Relaxed structures from a DFT study of V on Si's site at the 30° Shockley partial in Si (Fd-3m)

They can include metastable forms and reference structures, such as a clean host or a free molecule. Learned potentials proposed many of the starting structures, and made any amorphous part.

The defect in the perfect supercell (Si575V, charge +1), relaxed in r2SCAN with forces of up to 0.10 eV/Å left:
576
Lattice="20.0042 -18.8602 0 20.0042 18.8602 0 0 0 15.3993" pbc="T T T"
Si 22.226 -15.718 0
Si 22.223 -13.36 0.001
Si 24.447 -12.575 0.007
Si 17.782 -10.214 0
Si 24.438 -10.219 0.006
Si 20.005 -9.426 0.002
Si 26.659 -9.42 0.032
Si 13.335 -7.072 0
Si 20.007 -7.068 0.002
Si 8.886 -6.289 -0.001
Si 15.559 -6.286 0.001
Si 22.231 -6.282 0.002
Si 8.889 -3.932 0
Si 15.561 -3.928 0.002
Si 4.445 -3.145 -0.001
Si 11.113 -3.148 0.001
Si 17.784 -3.14 0.001
Si 4.444 -0.787 -0.001
Si 11.113 -0.791 0.003
Si 17.784 -0.781 0.003
Si 6.668 -0.004 0.001
Si 13.337 -0.008 0.005
Si 20.007 0.003 0
Si 13.338 2.348 0.01
Si 6.665 2.354 0.003
Si 20.005 2.361 0.003
Si 8.89 3.133 0.004
Si 15.558 3.138 0.01
Si 22.228 3.145 -0.001
Si 8.882 5.492 0.012
Si 15.563 5.497 0.019
Si 22.226 5.503 0.002
Si 11.115 6.25 0.004
Si 17.78 6.294 0.005
Si 11.103 8.603 0.027
Si 24.445 8.644 0
Si 17.772 8.651 -0.001
Si 19.997 9.438 0.002
Si 19.988 11.795 0.002
Si 26.666 11.786 -0.001
Si 22.216 12.575 0.001
Si 13.366 9.355 0.056
Si 18.892 -15.717 1.921
Si 18.892 -13.359 1.923
Si 25.557 -13.364 1.931
Si 14.447 -12.575 1.919
Si 21.115 -12.571 1.926
Si 14.447 -10.217 1.922
Si 21.115 -10.214 1.927
Si 27.784 -10.226 1.938
Si 9.999 -9.431 1.922
Si 16.671 -9.428 1.925
Si 23.338 -9.425 1.933
Si 30.004 -9.425 1.941
Si 9.998 -7.074 1.925
Si 16.672 -7.071 1.926
Si 23.352 -7.069 1.922
Si 30.009 -7.072 1.932
Si 12.223 -6.288 1.926
Si 18.895 -6.282 1.927
Si 25.581 -6.287 1.921
Si 32.242 -6.335 1.896
Si 32.245 -3.973 1.851
Si 5.555 -3.931 1.924
Si 12.226 -3.931 1.926
Si 18.897 -3.923 1.926
Si 25.587 -3.931 1.907
Si 27.823 -3.167 1.884
Si 34.454 -3.155 1.901
Si 7.778 -3.146 1.925
Si 14.449 -3.145 1.927
Si 21.121 -3.139 1.923
Si 1.109 -0.786 1.92
Si 7.778 -0.788 1.926
Si 14.45 -0.788 1.93
Si 21.119 -0.781 1.925
Si 27.805 -0.808 1.899
Si 34.453 -0.794 1.905
Si 30.042 -0.068 1.857
Si 3.333 -0.002 1.923
Si 10.002 -0.005 1.928
Si 16.671 0.002 1.931
Si 23.344 0.001 1.919
Si 36.674 -0.003 1.914
Si 30.024 2.31 1.888
Si 3.332 2.356 1.925
Si 10 2.353 1.932
Si 16.672 2.361 1.936
Si 23.34 2.359 1.923
Si 36.674 2.356 1.917
Si 5.555 3.139 1.928
Si 12.223 3.135 1.932
Si 18.893 3.149 1.929
Si 25.565 3.14 1.917
Si 32.231 3.137 1.91
Si 12.222 5.494 1.944
Si 18.89 5.507 1.932
Si 25.56 5.498 1.922
Si 32.229 5.496 1.917
Si 7.775 6.28 1.936
Si 14.44 6.281 1.937
Si 21.113 6.291 1.927
Si 27.784 6.283 1.917
Si 21.106 8.649 1.928
Si 27.78 8.642 1.923
Si 23.332 9.432 1.925
Si 16.68 9.456 1.928
Si 16.626 11.81 1.919
Si 23.327 11.789 1.927
Si 18.864 12.581 1.919
Si 25.553 12.572 1.925
Si 18.886 14.936 1.915
Si 21.111 15.717 1.92
Si 14.474 8.642 2.015
Si 20.004 -16.502 3.846
Si 22.226 -15.716 3.849
Si 15.559 -13.359 3.844
Si 17.782 -12.572 3.847
Si 11.112 -10.218 3.845
Si 17.783 -10.214 3.849
Si 13.336 -9.43 3.847
Si 13.337 -7.072 3.85
Si 20.012 -7.068 3.849
Si 22.238 -6.283 3.849
Si 8.89 -3.931 3.85
Si 22.24 -3.926 3.843
Si 28.906 -3.935 3.83
Si 35.561 -3.922 3.837
Si 31.133 -3.168 3.786
Si 4.442 -3.146 3.848
Si 24.467 -3.145 3.834
Si 4.443 -0.788 3.849
Si 24.462 -0.788 3.839
Si 31.129 -0.807 3.813
Si 37.785 -0.783 3.841
Si 0 0.001 3.845
Si 26.689 -0.013 3.827
Si 33.345 -0.005 3.83
Si 26.681 2.346 3.835
Si 33.342 2.354 3.836
Si 22.228 3.147 3.849
Si 28.908 3.119 3.817
Si 35.564 3.143 3.841
Si 28.901 5.483 3.832
Si 24.448 6.286 3.848
Si 31.118 6.284 3.841
Si 26.666 9.428 3.847
Si 22.209 12.575 3.849
Si 22.221 14.932 3.846
Si 17.78 15.72 3.842
Si 22.225 -13.359 3.851
Si 24.448 -12.573 3.855
Si 24.452 -10.216 3.854
Si 20.006 -9.426 3.852
Si 26.674 -9.428 3.86
Si 26.68 -7.072 3.854
Si 8.883 -6.288 3.85
Si 15.561 -6.286 3.851
Si 28.901 -6.29 3.857
Si 15.562 -3.928 3.852
Si 11.114 -3.145 3.851
Si 17.785 -3.138 3.853
Si 11.114 -0.787 3.853
Si 17.784 -0.778 3.856
Si 6.666 -0.003 3.851
Si 13.336 -0.001 3.854
Si 20.007 0.006 3.851
Si 6.666 2.354 3.853
Si 13.335 2.358 3.859
Si 20.004 2.365 3.855
Si 8.888 3.138 3.856
Si 15.554 3.151 3.858
Si 8.887 5.495 3.861
Si 15.556 5.514 3.875
Si 22.223 5.505 3.853
Si 11.107 6.282 3.865
Si 17.777 6.298 3.857
Si 11.107 8.637 3.868
Si 24.441 8.644 3.851
Si 17.773 8.655 3.866
Si 13.317 9.449 3.899
Si 19.996 9.44 3.854
Si 13.331 11.799 3.88
Si 19.978 11.796 3.852
Si 26.662 11.786 3.852
Si 15.549 12.582 3.866
Si 32.233 -3.925 5.733
Si 30.014 -0.003 5.738
Si 18.894 -15.713 5.771
Si 18.894 -13.356 5.772
Si 25.559 -13.36 5.779
Si 14.449 -12.571 5.769
Si 21.116 -12.57 5.775
Si 14.449 -10.214 5.772
Si 21.12 -10.212 5.776
Si 27.783 -10.216 5.785
Si 16.673 -9.427 5.774
Si 23.343 -9.426 5.779
Si 30.001 -9.423 5.789
Si 9.999 -7.074 5.773
Si 16.677 -7.07 5.775
Si 23.346 -7.069 5.777
Si 30.01 -7.067 5.788
Si 12.223 -6.287 5.774
Si 18.902 -6.283 5.776
Si 25.569 -6.284 5.779
Si 32.227 -6.278 5.832
Si 5.554 -3.931 5.772
Si 12.226 -3.929 5.775
Si 18.902 -3.925 5.774
Si 25.57 -3.927 5.765
Si 7.778 -3.146 5.774
Si 14.449 -3.142 5.776
Si 21.127 -3.141 5.771
Si 27.792 -3.146 5.757
Si 34.453 -3.136 5.761
Si 1.111 -0.784 5.771
Si 7.778 -0.789 5.775
Si 14.449 -0.783 5.779
Si 21.123 -0.783 5.772
Si 27.792 -0.789 5.759
Si 34.454 -0.78 5.759
Si 3.334 0 5.773
Si 10.001 -0.003 5.777
Si 16.668 0.012 5.781
Si 23.348 -0.001 5.766
Si 36.676 0.005 5.766
Si 3.333 2.358 5.774
Si 10.001 2.355 5.78
Si 16.666 2.376 5.789
Si 23.344 2.357 5.77
Si 30.011 2.353 5.752
Si 36.676 2.362 5.767
Si 5.556 3.143 5.777
Si 12.222 3.143 5.783
Si 25.569 3.136 5.764
Si 32.232 3.144 5.76
Si 18.89 3.155 5.781
Si 12.221 5.501 5.79
Si 18.884 5.514 5.788
Si 25.563 5.495 5.769
Si 32.23 5.501 5.766
Si 7.777 6.287 5.782
Si 14.437 6.303 5.799
Si 21.109 6.295 5.78
Si 27.788 6.276 5.76
Si 27.782 8.637 5.767
Si 14.443 8.661 5.818
Si 21.101 8.653 5.784
Si 16.662 9.449 5.791
Si 23.328 9.432 5.777
Si 30.004 9.428 5.77
Si 16.653 11.803 5.8
Si 23.313 11.79 5.782
Si 18.878 12.582 5.787
Si 25.544 12.571 5.777
Si 18.889 14.938 5.77
Si 21.114 15.719 5.772
Si 31.118 -3.122 7.642
Si 20.006 -16.498 7.696
Si 22.228 -15.713 7.699
Si 15.561 -13.354 7.694
Si 22.228 -13.356 7.7
Si 17.784 -12.568 7.697
Si 24.45 -12.57 7.702
Si 11.113 -10.216 7.695
Si 17.785 -10.211 7.699
Si 24.455 -10.213 7.705
Si 13.336 -9.429 7.696
Si 20.009 -9.424 7.701
Si 26.677 -9.423 7.708
Si 13.337 -7.072 7.698
Si 20.014 -7.067 7.703
Si 26.684 -7.066 7.707
Si 8.886 -6.289 7.697
Si 15.561 -6.285 7.699
Si 22.24 -6.282 7.705
Si 28.905 -6.281 7.712
Si 8.89 -3.931 7.699
Si 15.563 -3.928 7.699
Si 22.236 -3.925 7.698
Si 28.903 -3.925 7.684
Si 35.561 -3.911 7.694
Si 4.446 -3.145 7.697
Si 11.113 -3.145 7.7
Si 17.786 -3.139 7.698
Si 24.46 -3.142 7.694
Si 4.445 -0.787 7.698
Si 11.114 -0.787 7.702
Si 17.785 -0.78 7.701
Si 24.458 -0.785 7.693
Si 31.121 -0.771 7.668
Si 37.788 -0.777 7.691
Si 0.003 0.005 7.695
Si 6.668 -0.002 7.7
Si 13.337 0 7.704
Si 20.009 0.004 7.698
Si 26.682 -0.006 7.689
Si 33.344 0.01 7.682
Si 6.667 2.356 7.701
Si 13.336 2.359 7.707
Si 20.006 2.362 7.701
Si 26.678 2.353 7.691
Si 33.344 2.365 7.687
Si 8.889 3.142 7.704
Si 22.23 3.145 7.696
Si 28.9 3.14 7.681
Si 15.55 3.164 7.719
Si 35.566 3.15 7.691
Si 8.889 5.5 7.706
Si 15.547 5.532 7.73
Si 22.226 5.503 7.7
Si 28.896 5.498 7.689
Si 11.108 6.292 7.711
Si 17.772 6.307 7.717
Si 24.451 6.285 7.695
Si 31.118 6.287 7.691
Si 11.11 8.649 7.716
Si 24.444 8.643 7.699
Si 17.762 8.666 7.723
Si 19.989 9.444 7.713
Si 26.67 9.424 7.695
Si 13.313 9.48 7.732
Si 19.961 11.8 7.73
Si 26.666 11.783 7.697
Si 15.54 12.593 7.731
Si 22.198 12.576 7.713
Si 22.227 14.933 7.695
Si 17.782 15.726 7.694
Si 13.315 11.836 7.822
Si 18.898 -15.709 9.62
Si 18.896 -13.352 9.623
Si 25.562 -13.357 9.626
Si 14.449 -12.569 9.619
Si 21.119 -12.567 9.624
Si 14.449 -10.213 9.622
Si 21.12 -10.21 9.627
Si 27.796 -10.212 9.631
Si 10 -9.432 9.621
Si 16.672 -9.426 9.623
Si 23.343 -9.421 9.627
Si 30.015 -9.402 9.639
Si 9.999 -7.074 9.622
Si 16.673 -7.069 9.624
Si 23.357 -7.065 9.634
Si 30.029 -7.041 9.645
Si 12.223 -6.288 9.623
Si 18.896 -6.282 9.625
Si 25.587 -6.28 9.638
Si 5.556 -3.932 9.622
Si 12.226 -3.931 9.624
Si 18.898 -3.924 9.624
Si 25.575 -3.924 9.62
Si 32.219 -3.886 9.564
Si 27.802 -3.151 9.619
Si 7.779 -3.146 9.624
Si 14.45 -3.145 9.624
Si 21.121 -3.139 9.622
Si 34.454 -3.123 9.615
Si 1.113 -0.782 9.62
Si 7.779 -0.788 9.624
Si 14.451 -0.788 9.626
Si 21.121 -0.782 9.623
Si 27.795 -0.791 9.616
Si 34.458 -0.77 9.608
Si 3.336 0.001 9.622
Si 10.002 -0.002 9.627
Si 16.672 0.003 9.626
Si 23.344 0.001 9.619
Si 30.013 0.005 9.599
Si 36.681 0.013 9.615
Si 3.335 2.36 9.623
Si 10.001 2.356 9.628
Si 16.672 2.362 9.63
Si 23.342 2.359 9.621
Si 30.01 2.36 9.608
Si 36.679 2.368 9.617
Si 5.558 3.144 9.625
Si 12.224 3.14 9.632
Si 18.894 3.148 9.627
Si 25.566 3.14 9.617
Si 32.232 3.149 9.612
Si 12.22 5.501 9.632
Si 18.891 5.507 9.632
Si 25.562 5.498 9.621
Si 32.23 5.505 9.617
Si 7.78 6.291 9.629
Si 21.115 6.291 9.626
Si 27.786 6.281 9.617
Si 21.108 8.648 9.63
Si 27.782 8.64 9.621
Si 23.333 9.431 9.625
Si 23.328 11.789 9.626
Si 25.555 12.57 9.623
Si 18.9 14.941 9.616
Si 21.122 15.72 9.618
Si 14.425 6.324 9.668
Si 14.437 8.706 9.65
Si 16.66 9.48 9.658
Si 16.566 11.836 9.709
Si 18.828 12.586 9.663
Si 32.232 -6.222 9.815
Si 20.01 -16.492 11.546
Si 22.233 -15.709 11.548
Si 15.561 -13.353 11.545
Si 17.784 -12.568 11.547
Si 11.112 -10.216 11.546
Si 17.783 -10.211 11.549
Si 13.336 -9.43 11.547
Si 26.673 -9.407 11.538
Si 13.336 -7.072 11.549
Si 8.887 -6.289 11.548
Si 15.56 -6.286 11.549
Si 8.89 -3.932 11.548
Si 22.234 -3.924 11.548
Si 28.931 -3.932 11.541
Si 35.607 -3.884 11.532
Si 4.445 -3.145 11.547
Si 11.114 -3.147 11.549
Si 17.784 -3.14 11.55
Si 24.459 -3.142 11.544
Si 31.146 -3.117 11.498
Si 4.444 -0.787 11.547
Si 24.457 -0.785 11.544
Si 31.127 -0.768 11.524
Si 37.798 -0.765 11.539
Si 0.01 0.013 11.544
Si 6.667 -0.004 11.55
Si 20.007 0.003 11.549
Si 26.681 -0.005 11.54
Si 33.348 0.015 11.531
Si 26.677 2.353 11.543
Si 33.345 2.368 11.537
Si 22.229 3.145 11.547
Si 28.901 3.135 11.54
Si 35.568 3.151 11.542
Si 28.897 5.495 11.544
Si 24.45 6.286 11.547
Si 31.118 6.286 11.543
Si 24.446 8.643 11.549
Si 26.67 9.427 11.546
Si 26.667 11.785 11.548
Si 22.226 14.933 11.546
Si 17.814 15.744 11.534
Si 22.229 -13.352 11.55
Si 24.454 -12.567 11.55
Si 24.45 -10.21 11.555
Si 20.006 -9.424 11.55
Si 20.008 -7.066 11.55
Si 26.711 -7.053 11.574
Si 22.233 -6.281 11.551
Si 28.963 -6.3 11.6
Si 15.562 -3.928 11.55
Si 11.114 -0.79 11.55
Si 17.785 -0.782 11.552
Si 13.338 -0.007 11.551
Si 13.338 2.349 11.552
Si 6.664 2.353 11.55
Si 20.006 2.361 11.551
Si 8.887 3.133 11.554
Si 15.557 3.143 11.555
Si 8.88 5.491 11.553
Si 15.561 5.503 11.56
Si 22.227 5.502 11.55
Si 11.109 6.249 11.568
Si 17.78 6.295 11.558
Si 11.098 8.598 11.552
Si 17.773 8.653 11.563
Si 19.997 9.439 11.556
Si 13.315 9.502 11.595
Si 19.988 11.796 11.556
Si 15.389 12.64 11.648
Si 22.216 12.575 11.55
Si 33.006 -6.486 12.129
Si 32.376 -4.168 13.207
Si 34.471 -3.118 13.428
Si 18.897 -15.71 13.47
Si 18.895 -13.354 13.473
Si 25.553 -13.358 13.479
Si 14.448 -12.572 13.47
Si 21.118 -12.568 13.475
Si 14.447 -10.214 13.473
Si 21.116 -10.211 13.476
Si 27.707 -10.224 13.489
Si 10 -9.431 13.471
Si 16.671 -9.427 13.474
Si 23.34 -9.423 13.478
Si 9.999 -7.074 13.473
Si 16.672 -7.07 13.475
Si 23.343 -7.066 13.477
Si 30.203 -7.067 13.491
Si 12.223 -6.288 13.474
Si 18.895 -6.282 13.476
Si 25.568 -6.282 13.479
Si 5.555 -3.932 13.473
Si 12.226 -3.931 13.475
Si 18.897 -3.924 13.475
Si 25.574 -3.925 13.467
Si 27.803 -3.156 13.457
Si 7.778 -3.148 13.474
Si 14.449 -3.145 13.475
Si 21.12 -3.14 13.473
Si 1.112 -0.782 13.47
Si 7.777 -0.791 13.475
Si 14.45 -0.788 13.477
Si 21.12 -0.782 13.474
Si 27.797 -0.795 13.462
Si 34.46 -0.768 13.455
Si 3.336 0.001 13.473
Si 10.001 -0.01 13.476
Si 16.671 0.002 13.477
Si 23.343 0.001 13.47
Si 30.021 -0.015 13.457
Si 36.683 0.009 13.462
Si 9.998 2.346 13.478
Si 30.014 2.346 13.466
Si 3.334 2.36 13.474
Si 16.672 2.361 13.481
Si 23.341 2.358 13.472
Si 36.679 2.364 13.466
Si 5.559 3.142 13.477
Si 12.224 3.115 13.481
Si 18.894 3.147 13.477
Si 25.565 3.14 13.468
Si 32.232 3.143 13.464
Si 12.223 5.466 13.484
Si 18.892 5.505 13.48
Si 25.562 5.498 13.471
Si 32.23 5.501 13.468
Si 7.783 6.275 13.482
Si 14.438 6.251 13.491
Si 21.115 6.291 13.476
Si 27.785 6.282 13.469
Si 14.459 8.6 13.496
Si 21.11 8.648 13.478
Si 27.782 8.641 13.472
Si 9.951 9.358 13.477
Si 23.334 9.431 13.475
Si 16.659 9.46 13.478
V 12.217 10.378 13.5
Si 16.639 11.821 13.472
Si 23.328 11.788 13.475
Si 18.874 12.58 13.477
Si 25.554 12.571 13.473
Si 18.895 14.938 13.466
Si 21.118 15.719 13.472
Si 31.218 -3.325 15.219
Si 31.162 -0.909 15.318
Si 13.227 11.788 15.26
Si 20.002 -16.504 15.396
Si 15.558 -13.362 15.394
Si 17.781 -12.572 15.397
Si 11.112 -10.217 15.396
Si 13.335 -9.43 15.398
Si 26.695 -7.07 15.39
Si 28.945 -6.332 15.365
Si 28.946 -3.97 15.35
Si 22.234 -3.925 15.397
Si 35.546 -3.931 15.366
Si 24.459 -3.143 15.392
Si 24.457 -0.785 15.393
Si 37.782 -0.789 15.388
Si 26.683 -0.008 15.386
Si 33.343 -0.013 15.377
Si 33.338 2.348 15.387
Si 26.678 2.351 15.391
Si 28.901 3.135 15.387
Si 35.562 3.139 15.391
Si 28.897 5.494 15.393
Si 24.449 6.286 15.397
Si 31.118 6.286 15.393
Si 26.669 9.428 15.397
Si 15.481 12.56 15.376
Si 22.226 14.933 15.397
Si 17.771 15.711 15.386
Si 20.002 18.858 15.394
